Relaxed point defects in LuTa3O9 (P21/m)

Each is one defect in a periodic cell, named by the atoms that it adds and removes. Nearby atoms may have rearranged, and its site needn't be the most stable one. Unless it was free, the lattice is the bulk crystal's, which may come from another functional.

One interstitial K atom (KLu8O72Ta24, charge +1), loosely relaxed in r2SCAN:
105
Lattice="-0.3617 7.4066 8.2102 0.3617 7.4066 -8.2102 -10.3831 7.4066 0" pbc="T T T"
O -8.404 14.432 -7.196
O -0.474 7.895 -6.408
O -5.647 10.586 -6.44
Ta -7.365 11.146 -5.755
Ta -2.205 7.343 -5.709
Ta -2.204 11.171 -5.709
O -2.773 9.257 -5.631
Ta -7.401 14.696 -5.639
O -6.641 12.935 -5.342
Lu -10.018 16.662 -4.653
Lu -4.8 9.256 -4.631
O -3.671 7.073 -4.365
O -8.865 11.445 -4.391
O -3.67 11.44 -4.365
O -8.888 14.461 -4.353
O -6.343 10.769 -3.876
O -1.144 7.743 -3.824
O -1.144 10.771 -3.825
O -6.357 15.155 -3.828
Lu -0.022 5.558 -3.553
Lu -5.184 12.956 -3.56
O -8.588 16.663 -2.855
O -8.515 9.256 -2.795
O -3.371 9.257 -2.838
O -2.046 5.551 -2.571
Ta -7.833 11.109 -2.574
O -7.259 13.006 -2.63
O -2.046 12.964 -2.571
Ta -2.601 7.473 -2.486
Ta -2.601 11.043 -2.486
Ta -7.837 14.889 -2.458
O -4.304 6.864 -1.764
O -9.555 11.599 -1.754
O -4.304 11.649 -1.765
O -9.56 14.304 -1.759
O -4.392 14.309 -1.797
O -9.561 19.019 -1.759
O -6.71 7.614 -1.135
O -6.71 10.898 -1.134
O -1.749 3.301 -0.952
O -1.651 7.87 -0.96
O -1.651 10.643 -0.96
O -1.744 15.213 -0.951
O -6.86 15.261 -0.947
O -6.86 18.065 -0.949
O -10.065 9.256 -0.232
O -9.8 16.66 -0.173
O -4.602 16.662 -0.198
O -4.766 9.257 -0.146
Ta -0.085 3.74 0.001
Ta -5.095 7.326 0.014
Ta -5.093 11.183 0.014
Ta -10.381 14.813 0.017
Ta -5.172 14.82 -0.008
Ta -0.086 14.751 0.007
Ta -10.374 18.488 0.013
O -5.743 5.526 0.243
O -0.622 5.578 0.207
K -7.709 9.254 0.234
O -0.62 12.93 0.207
O -5.743 12.986 0.242
O -3.522 4.145 0.975
O -3.444 6.947 0.957
O -8.768 11.485 1.013
O -3.445 11.566 0.957
O -8.709 14.341 0.958
O -3.521 14.368 0.975
O -8.711 18.985 0.958
O -0.837 3.208 1.802
O -6.043 7.858 1.768
O -0.795 7.916 1.811
O -0.797 10.595 1.809
O -6.044 10.654 1.766
O -6.008 15.333 1.771
Ta -2.524 7.355 2.515
Ta -2.524 11.161 2.513
Ta -7.726 14.775 2.456
O -3.144 9.257 2.558
Ta -7.764 11.223 2.569
O -8.347 16.663 2.554
O -8.306 9.256 2.662
O -1.816 5.556 2.881
O -7.004 12.983 2.867
O -1.816 12.958 2.88
Lu -5.204 9.256 3.529
Lu -10.355 16.665 3.595
O -4.035 7.058 3.817
O -4.036 11.457 3.817
O -9.227 14.475 3.82
O -9.25 11.458 3.856
O -6.705 15.15 4.333
O -1.518 7.755 4.388
O -6.719 10.764 4.381
O -1.52 10.76 4.386
Lu -0.383 5.551 4.658
Lu -5.549 12.967 4.651
O -3.753 9.257 5.323
O -7.622 12.914 5.58
Ta -8.196 14.812 5.637
Ta -3.022 7.466 5.707
Ta -3.024 11.05 5.704
Ta -8.197 11.031 5.751
O -4.755 11.611 6.412
O -9.915 14.319 6.457
Ta -5.533 11.094 8.203
